Relaxed structures: Pm-3m VTc(100) on P3121 Te(10-10)

6 cells of VTc(100) on 2 of Te(10-10), with [010] along [0001]; the film is strained by −0.9% and −0.9% in the plane and +0.5% along its normal. The learned potential PET-MAD placed the film on the substrate, for up to three pairs of terminations. DFT then relaxed up to 6 Å on each side of the interface, with the rest of the substrate held and the rest of the film rigid, and the same atoms of each slab alone.

The interface (24 Tc, 36 Te and 24 V atoms), relaxed in r2SCAN+rVV10:
84
Lattice="0 5.9503 0 -8.9331 0 0 0 0 48" pbc="T T F"
Te -6.184 5.838 7.181
Te -1.718 5.838 7.181
Te -7.864 1.902 8.093
Te -3.398 1.902 8.093
Te -6.116 3.876 9.205
Te -1.65 3.876 9.205
Te -8.361 5.936 11.101
Te -3.894 5.936 11.101
Te -5.651 1.983 12.114
Te -1.185 1.983 12.114
Te -8.341 3.967 13.14
Te -3.874 3.967 13.14
Te -6.107 0 14.957
Te -1.641 0 14.957
Te -7.885 1.983 15.983
Te -3.418 1.983 15.983
Te -6.107 3.967 17.009
Te -1.641 3.967 17.009
Te -8.341 0 18.825
Te -3.874 0 18.825
Te -5.651 1.983 19.851
Te -1.185 1.983 19.851
Te -8.341 3.967 20.877
Te -3.874 3.967 20.877
Te -6.107 0 22.693
Te -1.641 0 22.693
Te -7.885 1.983 23.719
Te -3.418 1.983 23.719
Te -5.704 4.491 24.958
Te -1.198 4.511 24.974
Te -8.657 0.807 26.047
Te -4.272 0.842 26.056
Te -2.653 3.243 28.767
Te -7.968 3.282 28.801
Te -1.927 0.267 28.936
Te -5.488 0.269 29.017
V -3.744 1.723 30.692
V -0.713 1.92 30.668
V -0.705 4.603 30.684
V -3.741 4.774 30.702
V -6.792 1.823 30.767
V -6.789 4.691 30.78
Tc -8.213 0.284 32.14
Tc -5.242 0.28 32.115
Tc -2.252 0.281 32.08
Tc -5.244 3.254 32.136
Tc -2.256 3.256 32.129
Tc -8.225 3.256 32.207
V -6.724 1.767 33.698
V -3.751 1.767 33.654
V -0.784 1.765 33.672
V -3.75 4.747 33.657
V -6.725 4.752 33.701
V -0.784 4.753 33.675
Tc -8.223 0.284 35.14
Tc -5.237 0.284 35.125
Tc -2.27 0.284 35.114
Tc -8.224 3.26 35.149
Tc -5.238 3.259 35.134
Tc -2.272 3.259 35.124
V -6.733 1.773 36.685
V -3.756 1.773 36.685
V -0.778 1.773 36.685
V -6.733 4.748 36.685
V -3.756 4.748 36.685
V -0.778 4.748 36.685
Tc -8.22 0.287 38.142
Tc -5.242 0.287 38.142
Tc -2.265 0.287 38.142
Tc -8.22 3.262 38.142
Tc -5.242 3.262 38.142
Tc -2.265 3.262 38.142
V -6.733 1.775 39.739
V -3.755 1.775 39.739
V -0.777 1.775 39.739
V -6.733 4.75 39.739
V -3.755 4.75 39.739
V -0.777 4.75 39.739
Tc -8.216 0.291 41.047
Tc -5.238 0.291 41.047
Tc -2.26 0.291 41.047
Tc -8.216 3.266 41.047
Tc -5.238 3.266 41.047
Tc -2.26 3.266 41.047

The strained slab of Pm-3m VTc(100) alone (24 Tc and 24 V atoms), relaxed in r2SCAN+rVV10:
48
Lattice="0 5.9503 0 -8.9331 0 0 0 0 24" pbc="T T F"
V -6.774 2.081 6.842
V -3.797 2.081 6.842
V -0.819 2.081 6.842
V -6.774 5.056 6.842
V -3.797 5.056 6.842
V -0.819 5.056 6.842
Tc -8.263 0.594 8.164
Tc -5.285 0.594 8.164
Tc -2.308 0.594 8.164
Tc -8.263 3.569 8.164
Tc -5.285 3.569 8.164
Tc -2.308 3.569 8.164
V -6.774 2.081 9.758
V -3.796 2.081 9.758
V -0.819 2.081 9.758
V -6.774 5.056 9.758
V -3.796 5.056 9.758
V -0.819 5.056 9.758
Tc -8.263 0.593 11.197
Tc -5.285 0.593 11.197
Tc -2.308 0.593 11.197
Tc -8.263 3.568 11.197
Tc -5.285 3.568 11.197
Tc -2.308 3.568 11.197
V -6.775 2.081 12.752
V -3.797 2.081 12.752
V -0.819 2.081 12.752
V -6.775 5.056 12.752
V -3.797 5.056 12.752
V -0.819 5.056 12.752
Tc -8.261 0.595 14.209
Tc -5.284 0.595 14.209
Tc -2.306 0.595 14.209
Tc -8.261 3.57 14.209
Tc -5.284 3.57 14.209
Tc -2.306 3.57 14.209
V -6.774 2.083 15.806
V -3.796 2.083 15.806
V -0.819 2.083 15.806
V -6.774 5.059 15.806
V -3.796 5.059 15.806
V -0.819 5.059 15.806
Tc -8.257 0.599 17.114
Tc -5.279 0.599 17.114
Tc -2.301 0.599 17.114
Tc -8.257 3.575 17.114
Tc -5.279 3.575 17.114
Tc -2.301 3.575 17.114

The interface (24 Tc, 36 Te and 24 V atoms), relaxed in r2SCAN+rVV10:
84
Lattice="0 5.9503 0 -8.9331 0 0 0 0 48" pbc="T T F"
Te -6.184 5.838 7.114
Te -1.718 5.838 7.114
Te -7.864 1.902 8.027
Te -3.398 1.902 8.027
Te -6.116 3.876 9.139
Te -1.65 3.876 9.139
Te -8.361 5.936 11.035
Te -3.894 5.936 11.035
Te -5.651 1.983 12.048
Te -1.185 1.983 12.048
Te -8.341 3.967 13.074
Te -3.874 3.967 13.074
Te -6.107 0 14.89
Te -1.641 0 14.89
Te -7.885 1.983 15.916
Te -3.418 1.983 15.916
Te -6.107 3.967 16.942
Te -1.641 3.967 16.942
Te -8.341 0 18.758
Te -3.874 0 18.758
Te -5.651 1.983 19.785
Te -1.185 1.983 19.785
Te -8.341 3.967 20.811
Te -3.874 3.967 20.811
Te -6.107 0 22.627
Te -1.641 0 22.627
Te -7.885 1.983 23.653
Te -3.418 1.983 23.653
Te -5.999 4.037 24.653
Te -1.399 4.26 24.863
Te -4.363 0.829 25.977
Te -8.591 5.841 26.484
Te -1.751 5.803 28.337
Te -5.871 5.827 28.8
Te -8.614 2.843 28.893
Te -3.291 2.839 28.893
Tc -1.453 1.384 30.514
Tc -1.438 4.295 30.546
Tc -7.365 1.276 30.684
Tc -4.452 1.276 30.704
Tc -7.375 4.415 30.684
Tc -4.458 4.397 30.699
V -8.881 2.84 31.968
V -5.915 2.841 32.014
V -2.93 2.841 31.991
V -8.883 5.817 32.006
V -2.949 5.815 32.02
V -5.919 5.814 32.17
Tc -7.411 1.353 33.607
Tc -4.419 1.353 33.614
Tc -1.448 1.358 33.564
Tc -7.411 4.327 33.609
Tc -4.42 4.329 33.614
Tc -1.45 4.325 33.569
V -8.903 2.84 35.021
V -5.916 2.841 35.048
V -2.927 2.839 35.028
V -8.9 5.816 35.041
V -2.93 5.815 35.044
V -5.914 5.815 35.081
Tc -7.405 1.352 36.597
Tc -4.428 1.352 36.597
Tc -1.45 1.352 36.597
Tc -7.405 4.328 36.597
Tc -4.428 4.328 36.597
Tc -1.45 4.328 36.597
V -8.895 2.841 38.047
V -5.918 2.841 38.047
V -2.94 2.841 38.047
V -8.895 5.816 38.047
V -5.918 5.816 38.047
V -2.94 5.816 38.047
Tc -7.407 1.353 39.638
Tc -4.429 1.353 39.638
Tc -1.451 1.353 39.638
Tc -7.407 4.329 39.638
Tc -4.429 4.329 39.638
Tc -1.451 4.329 39.638
V -8.89 2.841 40.934
V -5.912 2.841 40.934
V -2.935 2.841 40.934
V -8.89 5.817 40.934
V -5.912 5.817 40.934
V -2.935 5.817 40.934

The strained slab of Pm-3m VTc(100) alone (24 Tc and 24 V atoms), relaxed in r2SCAN+rVV10:
48
Lattice="0 5.9503 0 -8.9331 0 0 0 0 24" pbc="T T F"
Tc -7.388 1.347 6.883
Tc -4.41 1.347 6.883
Tc -1.432 1.347 6.883
Tc -7.388 4.322 6.883
Tc -4.41 4.322 6.883
Tc -1.432 4.322 6.883
V -8.88 2.835 8.182
V -5.902 2.835 8.182
V -2.925 2.835 8.182
V -8.88 5.81 8.182
V -5.902 5.81 8.182
V -2.925 5.81 8.182
Tc -7.39 1.347 9.779
Tc -4.413 1.347 9.779
Tc -1.435 1.347 9.779
Tc -7.39 4.322 9.779
Tc -4.413 4.322 9.779
Tc -1.435 4.322 9.779
V -8.88 2.834 11.213
V -5.902 2.834 11.213
V -2.924 2.834 11.213
V -8.88 5.809 11.213
V -5.902 5.809 11.213
V -2.924 5.809 11.213
Tc -7.391 1.346 12.775
Tc -4.413 1.346 12.775
Tc -1.435 1.346 12.775
Tc -7.391 4.322 12.775
Tc -4.413 4.322 12.775
Tc -1.435 4.322 12.775
V -8.88 2.835 14.225
V -5.903 2.835 14.225
V -2.925 2.835 14.225
V -8.88 5.81 14.225
V -5.903 5.81 14.225
V -2.925 5.81 14.225
Tc -7.392 1.348 15.816
Tc -4.414 1.348 15.816
Tc -1.436 1.348 15.816
Tc -7.392 4.323 15.816
Tc -4.414 4.323 15.816
Tc -1.436 4.323 15.816
V -8.875 2.835 17.112
V -5.897 2.835 17.112
V -2.92 2.835 17.112
V -8.875 5.811 17.112
V -5.897 5.811 17.112
V -2.92 5.811 17.112
